Relaxed surfaces of VMg2O3 (Immm)

Miller indices refer to the conventional cell with roughly a = 3.0 Å, b = 9.0 Å, c = 4.3 Å. A slab's termination, or an adsorbate's site, needn't be the most stable one. Unless it was free, the lattice is the bulk crystal's, which may come from another functional.

A (001) slab with CO added as an adsorbate (1 C, 16 Mg, 25 O and 8 V atoms), relaxed in r2SCAN+U with the first 12 atoms held:
50
Lattice="5.946 0 0 0 9.0611 0 0 0 20.9537" pbc="T T F"
O 2.967 0.004 6.018
O 5.94 0.004 6.019
O 2.966 2.947 6.039
O 5.939 2.946 6.041
V 1.48 4.534 6.008
V 4.452 4.533 6.008
O 2.967 6.123 6.042
O 5.941 6.123 6.041
Mg 1.48 1.496 6.093
Mg 4.453 1.495 6.093
Mg 1.48 7.572 6.093
Mg 4.453 7.571 6.093
Mg 2.966 3.025 8.148
Mg 5.939 3.026 8.15
O 1.481 4.534 8.122
O 4.453 4.535 8.122
Mg 5.94 6.043 8.15
V 2.967 0.003 8.177
V 5.94 0.003 8.177
O 1.481 1.566 8.184
O 4.453 1.566 8.184
Mg 2.967 6.043 8.151
O 1.481 7.501 8.187
O 4.453 7.501 8.187
O 2.967 0.004 10.332
O 5.939 0.005 10.329
Mg 1.479 1.511 10.299
Mg 4.455 1.511 10.3
O 2.967 2.972 10.264
O 5.94 2.974 10.263
V 1.485 4.537 10.279
V 4.448 4.537 10.279
O 2.967 6.095 10.276
O 5.94 6.094 10.265
Mg 1.483 7.553 10.306
Mg 4.449 7.552 10.306
Mg 2.966 3.036 12.349
Mg 5.941 6.029 12.348
V 2.966 0.005 12.442
V 5.94 0.003 12.438
O 1.482 1.59 12.408
O 4.452 1.59 12.409
Mg 5.939 3.035 12.355
O 1.473 4.523 12.431
O 4.461 4.524 12.432
Mg 2.968 6.041 12.422
O 1.47 7.485 12.403
O 4.463 7.484 12.405
C 2.947 5.645 14.784
O 2.923 5.175 15.811

A (001) slab with CO added as an adsorbate (1 C, 16 Mg, 25 O and 8 V atoms), relaxed in r2SCAN+U with the first 12 atoms held:
50
Lattice="5.946 0 0 0 9.0611 0 0 0 20.9537" pbc="T T F"
O 2.967 0.004 6.018
O 5.94 0.004 6.019
O 2.966 2.947 6.039
O 5.939 2.946 6.041
V 1.48 4.534 6.008
V 4.452 4.533 6.008
O 2.967 6.123 6.042
O 5.941 6.123 6.041
Mg 1.48 1.496 6.093
Mg 4.453 1.495 6.093
Mg 1.48 7.572 6.093
Mg 4.453 7.571 6.093
Mg 2.966 3.024 8.149
Mg 5.939 3.026 8.147
O 1.481 4.534 8.116
O 4.453 4.534 8.116
Mg 2.967 6.044 8.149
Mg 5.94 6.042 8.148
V 2.967 0.003 8.178
V 5.94 0.003 8.185
O 1.479 1.564 8.185
O 4.454 1.564 8.185
O 1.479 7.504 8.186
O 4.454 7.504 8.186
O 2.966 0.003 10.333
Mg 1.477 1.507 10.3
Mg 4.458 1.508 10.3
O 2.967 2.97 10.262
O 5.94 2.974 10.26
V 1.481 4.534 10.269
V 4.453 4.534 10.269
O 2.966 6.097 10.263
O 5.94 6.094 10.26
Mg 1.476 7.56 10.301
Mg 4.457 7.56 10.3
O 5.94 0.003 10.374
V 2.967 0.003 12.445
O 1.474 1.577 12.379
O 4.459 1.578 12.379
Mg 2.966 3.041 12.351
Mg 5.939 3.041 12.354
O 1.48 4.533 12.427
O 4.452 4.533 12.427
Mg 2.967 6.026 12.351
Mg 5.939 6.026 12.354
O 1.473 7.49 12.381
O 4.458 7.489 12.379
V 5.939 0.003 12.565
C 5.923 0.006 14.585
O 5.904 0.009 15.732

A (001) slab with CO added as an adsorbate (1 C, 16 Mg, 25 O and 8 V atoms), relaxed in r2SCAN+U with the first 12 atoms held:
50
Lattice="5.946 0 0 0 9.0611 0 0 0 20.9537" pbc="T T F"
O 2.967 0.004 6.018
O 5.94 0.004 6.019
O 2.966 2.947 6.039
O 5.939 2.946 6.041
V 1.48 4.534 6.008
V 4.452 4.533 6.008
O 2.967 6.123 6.042
O 5.941 6.123 6.041
Mg 1.48 1.496 6.093
Mg 4.453 1.495 6.093
Mg 1.48 7.572 6.093
Mg 4.453 7.571 6.093
Mg 2.966 3.026 8.147
Mg 5.939 3.024 8.149
O 1.48 4.534 8.116
O 4.454 4.534 8.116
Mg 2.967 6.042 8.148
Mg 5.94 6.044 8.149
V 2.967 0.003 8.184
V 5.94 0.004 8.178
O 1.482 1.564 8.185
O 4.452 1.564 8.185
O 1.482 7.504 8.186
O 4.452 7.504 8.186
O 5.94 0.003 10.333
Mg 1.485 1.508 10.3
Mg 4.45 1.508 10.3
O 2.967 2.974 10.259
O 5.94 2.971 10.262
V 1.48 4.534 10.269
V 4.454 4.534 10.269
O 2.967 6.094 10.26
O 5.94 6.097 10.262
Mg 1.484 7.56 10.3
Mg 4.449 7.56 10.3
O 2.967 0.003 10.374
V 5.941 0.003 12.445
O 1.487 1.577 12.379
O 4.448 1.577 12.378
Mg 2.966 3.041 12.353
Mg 5.94 3.041 12.351
O 1.479 4.534 12.427
O 4.454 4.534 12.427
Mg 2.967 6.026 12.353
Mg 5.94 6.026 12.351
O 1.486 7.49 12.379
O 4.447 7.49 12.38
V 2.967 0.003 12.564
C 2.971 9.057 14.584
O 2.976 9.045 15.731

A (001) slab with H2O added as an adsorbate (2 H, 16 Mg, 25 O and 8 V atoms), relaxed in r2SCAN+U with the first 12 atoms held:
51
Lattice="5.946 0 0 0 9.0611 0 0 0 20.9537" pbc="T T F"
O 2.967 0.004 6.018
O 5.94 0.004 6.019
O 2.966 2.947 6.039
O 5.939 2.946 6.041
V 1.48 4.534 6.008
V 4.452 4.533 6.008
O 2.967 6.123 6.042
O 5.941 6.123 6.041
Mg 1.48 1.496 6.093
Mg 4.453 1.495 6.093
Mg 1.48 7.572 6.093
Mg 4.453 7.571 6.093
Mg 2.965 3.024 8.149
Mg 5.94 3.024 8.148
O 1.481 4.534 8.119
O 4.454 4.534 8.12
Mg 2.967 6.044 8.15
Mg 5.942 6.044 8.149
V 2.965 0.003 8.178
V 5.94 0.004 8.179
O 1.48 1.567 8.187
O 4.452 1.567 8.186
O 1.48 7.502 8.187
O 4.453 7.501 8.186
O 2.956 0.003 10.335
O 5.935 0.003 10.328
Mg 1.478 1.507 10.31
Mg 4.458 1.511 10.301
O 2.965 2.97 10.267
O 5.945 2.971 10.268
V 1.483 4.534 10.273
V 4.454 4.534 10.274
O 2.965 6.098 10.267
O 5.945 6.097 10.268
Mg 1.477 7.561 10.31
Mg 4.457 7.557 10.302
V 3.016 0.003 12.437
O 4.455 1.603 12.398
Mg 2.973 3.045 12.358
Mg 5.94 3.044 12.355
O 1.481 4.533 12.433
O 4.457 4.534 12.434
Mg 2.973 6.022 12.358
Mg 5.94 6.023 12.355
O 4.453 7.464 12.399
V 5.936 0.003 12.481
O 1.495 1.597 12.451
O 1.493 7.471 12.451
H 1.016 0.768 14.582
H 1.014 8.296 14.581
O 0.429 0.002 14.683

A (001) slab with H2O added as an adsorbate (2 H, 16 Mg, 25 O and 8 V atoms), relaxed in r2SCAN+U with the first 12 atoms held:
51
Lattice="5.946 0 0 0 9.0611 0 0 0 20.9537" pbc="T T F"
O 2.967 0.004 6.018
O 5.94 0.004 6.019
O 2.966 2.947 6.039
O 5.939 2.946 6.041
V 1.48 4.534 6.008
V 4.452 4.533 6.008
O 2.967 6.123 6.042
O 5.941 6.123 6.041
Mg 1.48 1.496 6.093
Mg 4.453 1.495 6.093
Mg 1.48 7.572 6.093
Mg 4.453 7.571 6.093
Mg 2.967 3.026 8.147
Mg 5.938 3.026 8.148
O 1.481 4.535 8.117
O 4.452 4.535 8.123
Mg 5.939 6.043 8.149
V 2.968 0.002 8.177
V 5.939 0.002 8.178
O 1.481 1.566 8.185
O 4.453 1.566 8.184
Mg 2.968 6.043 8.153
O 1.481 7.501 8.188
O 4.452 7.501 8.188
O 2.97 0.002 10.333
O 5.937 0.004 10.331
Mg 1.48 1.512 10.295
Mg 4.455 1.511 10.299
O 2.968 2.97 10.263
O 5.939 2.971 10.262
V 1.484 4.535 10.271
V 4.449 4.535 10.282
O 2.969 6.096 10.284
O 5.936 6.096 10.263
Mg 1.484 7.554 10.303
Mg 4.447 7.551 10.313
Mg 2.964 3.039 12.346
Mg 0.012 6.025 12.331
V 0 0.011 12.44
V 2.958 0.016 12.44
O 1.484 1.593 12.405
O 4.45 1.594 12.41
Mg 5.943 3.037 12.353
O 1.472 4.522 12.417
Mg 2.929 6.031 12.448
O 1.465 7.494 12.389
O 4.469 7.488 12.44
O 4.468 4.519 12.459
H 3.982 6.805 14.373
H 3.954 5.286 14.452
O 3.392 6.064 14.595

A (001) slab with H2O added as an adsorbate (2 H, 16 Mg, 25 O and 8 V atoms), relaxed in r2SCAN+U with the first 12 atoms held:
51
Lattice="5.946 0 0 0 9.0611 0 0 0 20.9537" pbc="T T F"
O 2.967 0.004 6.018
O 5.94 0.004 6.019
O 2.966 2.947 6.039
O 5.939 2.946 6.041
V 1.48 4.534 6.008
V 4.452 4.533 6.008
O 2.967 6.123 6.042
O 5.941 6.123 6.041
Mg 1.48 1.496 6.093
Mg 4.453 1.495 6.093
Mg 1.48 7.572 6.093
Mg 4.453 7.571 6.093
Mg 2.965 3.024 8.15
Mg 5.94 3.024 8.148
O 1.48 4.533 8.119
O 4.454 4.533 8.12
Mg 2.967 6.044 8.149
Mg 5.941 6.044 8.148
V 2.965 0.004 8.178
V 5.939 0.003 8.179
O 1.48 1.566 8.187
O 4.453 1.568 8.187
O 1.48 7.502 8.186
O 4.452 7.502 8.185
O 2.957 0.009 10.335
O 5.934 0 10.332
Mg 1.477 1.506 10.309
Mg 4.458 1.511 10.303
O 0.001 2.969 10.272
O 2.962 2.969 10.27
V 1.482 4.535 10.273
V 4.454 4.534 10.273
O 2.968 6.096 10.262
O 5.942 6.095 10.265
Mg 1.477 7.56 10.309
Mg 4.456 7.556 10.299
O 4.456 1.604 12.394
Mg 2.979 3.053 12.359
Mg 5.932 3.057 12.357
O 1.482 4.536 12.433
O 4.457 4.539 12.433
Mg 0 6.033 12.358
Mg 2.969 6.026 12.354
O 1.496 7.475 12.418
O 4.45 7.466 12.398
V 3.015 9.054 12.437
O 1.496 1.607 12.478
V 5.934 9.06 12.486
H 1.071 1.027 14.171
O 0.455 0.415 14.647
H 1.001 8.76 14.986

A (001) slab (16 Mg, 24 O and 8 V atoms), relaxed in r2SCAN+U with the first 12 atoms held:
48
Lattice="5.946 0 0 0 9.0611 0 0 0 20.9537" pbc="T T F"
O 2.967 0.004 6.018
O 5.94 0.004 6.019
O 2.966 2.947 6.039
O 5.939 2.946 6.041
V 1.48 4.534 6.008
V 4.452 4.533 6.008
O 2.967 6.123 6.042
O 5.941 6.123 6.041
Mg 1.48 1.496 6.093
Mg 4.453 1.495 6.093
Mg 1.48 7.572 6.093
Mg 4.453 7.571 6.093
Mg 2.966 3.025 8.149
Mg 5.939 3.025 8.148
O 1.48 4.534 8.119
O 4.453 4.534 8.119
Mg 2.967 6.043 8.15
Mg 5.94 6.043 8.149
V 2.967 0.003 8.178
V 5.939 0.003 8.178
O 1.48 1.566 8.186
O 4.453 1.566 8.186
O 1.48 7.502 8.187
O 4.453 7.502 8.187
O 2.966 0.004 10.334
O 5.939 0.003 10.334
Mg 1.481 1.512 10.302
Mg 4.454 1.512 10.305
O 2.967 2.971 10.267
O 5.94 2.971 10.267
V 1.48 4.534 10.275
V 4.453 4.534 10.275
O 2.967 6.096 10.266
O 5.94 6.096 10.267
Mg 1.48 7.555 10.305
Mg 4.453 7.555 10.304
V 2.968 0.003 12.445
V 5.941 0.004 12.444
O 1.481 1.591 12.413
O 4.454 1.591 12.412
Mg 2.966 3.041 12.36
Mg 5.939 3.042 12.36
O 1.48 4.533 12.434
O 4.453 4.534 12.435
Mg 2.967 6.026 12.36
Mg 5.94 6.027 12.36
O 1.48 7.476 12.412
O 4.452 7.476 12.411
